Relaxed surfaces of Mo2Se10Bi3S3Sc3 (P312)

Miller indices refer to the conventional cell with roughly a = 6.6 Å, c = 25.5 Å. A slab's termination, or an adsorbate's site, needn't be the most stable one. Unless it was free, the lattice is the bulk crystal's, which may come from another functional.

A (0001) slab (6 Bi, 4 Mo, 6 S, 6 Sc and 20 Se atoms), relaxed in r2SCAN+rVV10:
42
Lattice="6.7375 0 0 -3.3687 5.8348 0 0 0 38.1301" pbc="T T F"
Se 4.492 0 7.439
Se 1.123 1.945 7.439
Se -2.246 3.89 7.439
Sc 0 0 8.761
Sc 3.369 1.945 8.761
Sc 0 3.89 8.762
S -1.121 1.947 10.377
S 2.243 3.891 10.377
S -1.122 5.832 10.377
Bi 4.494 0.005 12.333
Bi 1.126 1.94 12.333
Bi 4.486 3.889 12.333
Se 0 0 14.007
Se 3.369 1.945 14.01
Se 0 3.89 13.979
Se 1.683 0.972 17.424
Se 5.054 0.972 17.424
Se 0 3.89 17.443
Se 3.369 3.891 17.424
Mo 0 0 19.065
Mo 3.369 0.005 19.065
Mo 1.689 2.915 19.065
Mo 5.048 2.915 19.065
Se 1.683 0.972 20.706
Se 5.054 0.972 20.706
Se 0 3.89 20.687
Se 3.369 3.891 20.706
Se 0 0 24.123
Se 3.369 1.945 24.121
Se 0 3.89 24.151
Bi 2.244 0.005 25.797
Bi 5.611 1.94 25.797
Bi 2.251 3.889 25.797
S 1.121 1.947 27.753
S -2.243 3.891 27.753
S 1.122 5.832 27.753
Sc 0 0 29.369
Sc 3.369 1.945 29.369
Sc 0 3.89 29.368
Se 2.246 0 30.691
Se -1.123 1.945 30.691
Se 2.246 3.89 30.691
